Relaxed structures: Im-3m V(111) on Pnma PtSi(101)

4 cells of V(111) on 2 of PtSi(101), with [1-21] along [010]; the film is strained by −1.2% and −3.1% in the plane and +3.5% along its normal. The learned potential PET-MAD placed the film on the substrate, for up to three pairs of terminations. DFT then relaxed up to 6 Å on each side of the interface, with the rest of the substrate held and the rest of the film rigid, and the same atoms of each slab alone.

The interface (Pt24Si24V56), relaxed in r2SCAN+rVV10:
104
Lattice="7.2123 0 0 0 8.1648 0 0 0 38.4" pbc="T T F"
Si 0.901 5.942 7.599
Si 4.507 5.942 7.599
Pt 0.9 0.203 7.731
Pt 4.506 0.203 7.731
Pt 2.698 4.354 7.695
Pt 6.305 4.354 7.695
Si 0.899 2.577 8.26
Si 4.505 2.577 8.26
Si 2.705 0.484 9.165
Si 6.311 0.484 9.165
Si 2.713 5.231 9.839
Si 6.319 5.231 9.839
Pt 2.697 2.79 10.094
Pt 6.304 2.79 10.094
Pt 0.911 6.804 10.122
Pt 4.517 6.804 10.122
Pt 2.71 0.395 11.617
Pt 6.316 0.395 11.617
Pt 0.896 4.449 11.677
Pt 4.502 4.449 11.677
Si 0.904 2.035 11.794
Si 4.51 2.035 11.794
Si 0.901 6.823 12.497
Si 4.508 6.823 12.497
Si 2.705 4.743 13.268
Si 6.311 4.743 13.268
Si 2.741 1.373 13.894
Si 6.381 1.394 13.952
Pt 1 3.04 14.117
Pt 4.598 3.017 14.112
Pt 2.683 7.079 14.094
Pt 6.268 7.165 14.074
Pt 6.494 4.835 15.63
Pt 0.982 0.582 15.678
Pt 2.842 4.711 15.711
Pt 4.209 0.581 15.803
Si 4.611 6.364 15.936
Si 1.008 6.412 16.267
Si 0.903 2.966 16.512
Si 4.371 2.954 16.494
Si 6.215 0.835 17.066
Si 2.643 0.899 17.755
Pt 6.109 6.678 17.847
Pt 6.169 3.115 17.936
Si 2.676 4.985 18.049
Pt 1.516 7.025 18.711
Pt 1.567 2.91 18.831
Si 5.013 4.931 19.11
V 7.125 0.836 19.478
V 3.999 7.263 19.501
V 4.022 2.62 19.593
V 0.296 4.961 19.645
V 2.591 0.843 20.424
V 2.77 4.954 20.486
V 6.292 6.923 20.525
V 6.324 2.964 20.575
V 5.111 0.837 21.316
V 1.502 2.884 21.45
V 1.493 6.996 21.386
V 5.092 4.949 21.494
V 0.279 0.846 22.201
V 3.882 2.841 22.246
V 3.876 7.029 22.233
V 0.329 4.951 22.274
V 2.693 0.843 23.118
V 2.733 4.944 23.097
V 6.316 7.001 23.144
V 6.318 2.872 23.159
V 1.528 2.88 24.024
V 1.522 6.986 24.024
V 5.117 0.847 24.052
V 5.141 4.944 24.06
V 0.323 0.845 24.942
V 3.942 2.877 24.93
V 0.347 4.939 24.925
V 3.937 6.988 24.935
V 2.751 0.849 25.791
V 6.357 2.89 25.791
V 2.751 4.932 25.791
V 6.357 6.973 25.791
V 5.161 0.85 26.663
V 1.555 2.891 26.663
V 5.161 4.932 26.663
V 1.555 6.973 26.663
V 0.359 0.85 27.553
V 3.966 2.891 27.553
V 0.359 4.933 27.553
V 3.966 6.974 27.553
V 2.767 0.851 28.446
V 6.373 2.893 28.446
V 2.767 4.934 28.446
V 6.373 6.975 28.446
V 5.175 0.85 29.413
V 1.569 2.891 29.413
V 5.175 4.932 29.413
V 1.569 6.973 29.413
V 0.372 0.849 30.032
V 3.978 2.89 30.032
V 0.372 4.931 30.032
V 3.978 6.973 30.032
V 2.77 0.852 30.841
V 6.376 2.893 30.841
V 2.77 4.934 30.841
V 6.376 6.975 30.841

The strained slab of Im-3m V(111) alone (V56), relaxed in r2SCAN+rVV10:
56
Lattice="7.2123 0 0 0 8.1648 0 0 0 24" pbc="T T F"
V 0.341 0.849 6.516
V 3.949 2.89 6.516
V 0.343 4.932 6.516
V 3.946 6.976 6.516
V 2.753 0.85 7.281
V 6.359 2.892 7.28
V 2.753 4.932 7.28
V 6.359 6.973 7.28
V 5.165 0.85 7.977
V 1.559 2.891 7.977
V 5.165 4.933 7.977
V 1.559 6.973 7.977
V 0.343 0.85 8.933
V 3.949 2.892 8.933
V 0.343 4.933 8.933
V 3.949 6.974 8.933
V 2.754 0.851 9.78
V 6.361 2.892 9.78
V 2.754 4.933 9.78
V 6.36 6.974 9.78
V 5.156 0.851 10.66
V 1.55 2.892 10.66
V 5.157 4.933 10.66
V 1.55 6.974 10.66
V 0.336 0.852 11.605
V 3.942 2.893 11.605
V 0.336 4.934 11.605
V 3.942 6.975 11.605
V 2.748 0.855 12.436
V 6.354 2.896 12.436
V 2.748 4.937 12.436
V 6.354 6.978 12.436
V 5.159 0.856 13.308
V 1.553 2.897 13.308
V 5.159 4.938 13.308
V 1.553 6.979 13.308
V 0.357 0.856 14.198
V 3.963 2.897 14.198
V 0.357 4.938 14.198
V 3.963 6.979 14.198
V 2.765 0.857 15.091
V 6.371 2.898 15.091
V 2.765 4.939 15.091
V 6.371 6.981 15.091
V 5.173 0.855 16.058
V 1.566 2.896 16.058
V 5.173 4.937 16.058
V 1.566 6.979 16.058
V 0.37 0.855 16.677
V 3.976 2.896 16.677
V 0.37 4.937 16.677
V 3.976 6.978 16.677
V 2.768 0.857 17.485
V 6.374 2.898 17.485
V 2.768 4.939 17.485
V 6.374 6.981 17.485
